Relaxed structures: Fm-3m Co2MnGe(100) on Fm-3m MnSe(100)

2 cells of Co2MnGe(100) on 1 of MnSe(100), with [011] along [011]; the film is strained by −4.7% and −4.8% in the plane and +5.2% along its normal. The learned potential PET-MAD placed the film on the substrate, for up to three pairs of terminations. DFT then relaxed up to 6 Å on each side of the interface, with the rest of the substrate held and the rest of the film rigid, and the same atoms of each slab alone.

The interface (20 Co, 10 Ge, 28 Mn and 18 Se atoms), relaxed in r2SCAN+rVV10:
76
Lattice="3.8196 0 0 0 7.63 0 0 0 51.2" pbc="T T F"
Se 1.908 1.881 6.617
Se 1.908 5.695 6.617
Mn 3.817 3.79 6.84
Mn 3.817 7.606 6.84
Mn 1.91 1.881 9.368
Mn 1.91 5.696 9.369
Se 0 3.786 9.477
Se 0 7.6 9.478
Se 1.91 1.88 12.184
Mn 0 3.788 12.184
Se 1.91 5.695 12.184
Mn 0 7.603 12.184
Mn 1.91 1.885 14.883
Se 0 3.792 14.883
Mn 1.91 5.7 14.883
Se 0 7.607 14.883
Se 1.91 1.889 17.582
Mn 0 3.797 17.582
Se 1.91 5.704 17.582
Mn 0 7.612 17.582
Mn 1.91 1.894 20.282
Se 0 3.801 20.282
Mn 1.91 5.709 20.282
Se 0 7.616 20.282
Se 1.91 1.898 22.981
Mn 0 3.806 22.981
Se 1.91 5.713 22.981
Mn 0 7.621 22.981
Se 0.007 0.008 25.698
Mn 1.917 1.927 25.664
Se 0.007 3.822 25.7
Mn 1.917 5.725 25.654
Se 1.921 5.73 28.347
Mn 0.011 0.033 28.437
Se 1.921 1.945 28.353
Mn 0.01 3.846 28.517
Mn 1.933 1.879 30.914
Mn 1.933 5.764 30.908
Ge 0.022 0.005 31.163
Ge 0.022 3.823 31.195
Co 1.932 0.007 32.627
Co 0.023 1.907 32.615
Co 1.932 3.824 32.588
Co 0.023 5.738 32.617
Mn 0.023 0.008 34.131
Ge 1.933 1.917 34.088
Mn 0.023 3.823 34.12
Ge 1.933 5.729 34.088
Co 1.933 0.009 35.627
Co 0.024 1.916 35.626
Co 1.933 3.823 35.623
Co 0.024 5.731 35.626
Ge 0.024 0.009 37.123
Mn 1.934 1.916 37.123
Ge 0.024 3.824 37.123
Mn 1.934 5.731 37.123
Co 1.934 0.009 38.615
Co 0.024 1.916 38.615
Co 1.934 3.824 38.615
Co 0.024 5.731 38.615
Mn 0.024 0.009 40.107
Ge 1.934 1.916 40.107
Mn 0.024 3.824 40.107
Ge 1.934 5.731 40.107
Co 1.934 0.009 41.598
Co 0.024 1.916 41.598
Co 1.934 3.824 41.598
Co 0.024 5.731 41.598
Ge 0.024 0.009 43.09
Mn 1.934 1.916 43.09
Ge 0.024 3.824 43.09
Mn 1.934 5.731 43.09
Co 1.934 0.009 44.582
Co 0.024 1.916 44.582
Co 1.934 3.824 44.582
Co 0.024 5.731 44.582

The strained slab of Fm-3m Co2MnGe(100) alone (20 Co, 10 Ge and 10 Mn atoms), relaxed in r2SCAN+rVV10:
40
Lattice="3.8196 0 0 0 7.63 0 0 0 26.88" pbc="T T F"
Mn 1.949 1.925 6.569
Mn 1.949 5.74 6.569
Ge 0.039 0.018 6.709
Ge 0.039 3.833 6.709
Co 1.949 0.017 8.188
Co 0.04 1.925 8.188
Co 1.949 3.832 8.188
Co 0.04 5.74 8.188
Mn 0.039 0.018 9.692
Ge 1.949 1.925 9.688
Mn 0.039 3.833 9.692
Ge 1.949 5.74 9.688
Co 1.949 0.018 11.202
Co 0.039 1.925 11.202
Co 1.949 3.833 11.202
Co 0.039 5.74 11.202
Ge 0.039 0.018 12.694
Mn 1.949 1.925 12.694
Ge 0.039 3.833 12.694
Mn 1.949 5.74 12.694
Co 1.949 0.018 14.186
Co 0.039 1.925 14.186
Co 1.949 3.833 14.186
Co 0.039 5.74 14.186
Mn 0.039 0.018 15.678
Ge 1.949 1.925 15.678
Mn 0.039 3.833 15.678
Ge 1.949 5.74 15.678
Co 1.949 0.018 17.169
Co 0.039 1.925 17.169
Co 1.949 3.833 17.169
Co 0.039 5.74 17.169
Ge 0.039 0.018 18.661
Mn 1.949 1.925 18.661
Ge 0.039 3.833 18.661
Mn 1.949 5.74 18.661
Co 1.949 0.018 20.153
Co 0.039 1.925 20.153
Co 1.949 3.833 20.153
Co 0.039 5.74 20.153

The interface (20 Co, 10 Ge, 28 Mn and 18 Se atoms), relaxed in r2SCAN+rVV10:
76
Lattice="3.8196 0 0 0 7.63 0 0 0 51.2" pbc="T T F"
Se 1.908 1.881 6.852
Se 1.908 5.695 6.852
Mn 3.817 3.79 7.075
Mn 3.817 7.606 7.075
Mn 1.91 1.881 9.603
Mn 1.91 5.696 9.604
Se 0 3.786 9.712
Se 0 7.6 9.712
Se 1.91 1.88 12.419
Mn 0 3.788 12.419
Se 1.91 5.695 12.419
Mn 0 7.603 12.419
Mn 1.91 1.885 15.118
Se 0 3.792 15.118
Mn 1.91 5.7 15.118
Se 0 7.607 15.118
Se 1.91 1.889 17.817
Mn 0 3.797 17.817
Se 1.91 5.704 17.817
Mn 0 7.612 17.817
Mn 1.91 1.894 20.516
Se 0 3.801 20.516
Mn 1.91 5.709 20.516
Se 0 7.616 20.516
Se 1.91 1.898 23.215
Mn 0 3.806 23.215
Se 1.91 5.713 23.215
Mn 0 7.621 23.215
Mn 1.907 1.884 25.922
Se 3.817 3.807 25.895
Mn 1.91 5.738 25.895
Se 0.002 7.625 25.973
Mn 0.021 3.84 28.477
Se 1.929 1.964 28.604
Se 1.924 5.697 28.621
Mn 0.034 0.016 28.753
Co 1.948 0.006 30.414
Co 0.042 1.922 30.432
Co 1.956 3.812 30.449
Co 0.039 5.718 30.427
Mn 0.048 3.815 32.082
Mn 0.045 7.627 32.053
Ge 1.957 1.909 32.212
Ge 1.958 5.714 32.217
Co 0.046 1.899 33.685
Co 1.958 3.811 33.694
Co 0.047 5.722 33.688
Co 1.957 7.626 33.676
Mn 1.957 1.9 35.211
Ge 0.048 3.809 35.194
Mn 1.957 5.718 35.212
Ge 0.048 7.624 35.193
Co 0.047 1.901 36.722
Co 1.957 3.808 36.722
Co 0.047 5.716 36.722
Co 1.957 7.623 36.722
Ge 1.957 1.901 38.213
Mn 0.047 3.808 38.213
Ge 1.957 5.716 38.213
Mn 0.047 7.623 38.213
Co 0.047 1.901 39.705
Co 1.957 3.808 39.705
Co 0.047 5.716 39.705
Co 1.957 7.623 39.705
Mn 1.957 1.901 41.197
Ge 0.047 3.808 41.197
Mn 1.957 5.716 41.197
Ge 0.047 7.623 41.197
Co 0.047 1.901 42.689
Co 1.957 3.808 42.689
Co 0.047 5.716 42.689
Co 1.957 7.623 42.689
Ge 1.957 1.901 44.18
Mn 0.047 3.808 44.18
Ge 1.957 5.716 44.18
Mn 0.047 7.623 44.18

The strained slab of Fm-3m Co2MnGe(100) alone (20 Co, 10 Ge and 10 Mn atoms), relaxed in r2SCAN+rVV10:
40
Lattice="3.8196 0 0 0 7.63 0 0 0 26.88" pbc="T T F"
Co 1.055 0.859 6.495
Co 2.965 2.766 6.495
Co 1.055 4.674 6.495
Co 2.965 6.581 6.495
Ge 2.965 0.859 8.162
Mn 1.055 2.767 8.15
Ge 2.965 4.674 8.162
Mn 1.055 6.581 8.15
Co 1.055 0.859 9.671
Co 2.965 2.766 9.671
Co 1.055 4.674 9.671
Co 2.965 6.581 9.671
Mn 2.965 0.859 11.187
Ge 1.055 2.767 11.175
Mn 2.965 4.674 11.187
Ge 1.055 6.581 11.175
Co 1.055 0.859 12.694
Co 2.965 2.767 12.694
Co 1.055 4.674 12.694
Co 2.965 6.581 12.694
Ge 2.965 0.859 14.186
Mn 1.055 2.767 14.186
Ge 2.965 4.674 14.186
Mn 1.055 6.581 14.186
Co 1.055 0.859 15.678
Co 2.965 2.767 15.678
Co 1.055 4.674 15.678
Co 2.965 6.581 15.678
Mn 2.965 0.859 17.169
Ge 1.055 2.767 17.169
Mn 2.965 4.674 17.169
Ge 1.055 6.581 17.169
Co 1.055 0.859 18.661
Co 2.965 2.767 18.661
Co 1.055 4.674 18.661
Co 2.965 6.581 18.661
Ge 2.965 0.859 20.153
Mn 1.055 2.767 20.153
Ge 2.965 4.674 20.153
Mn 1.055 6.581 20.153
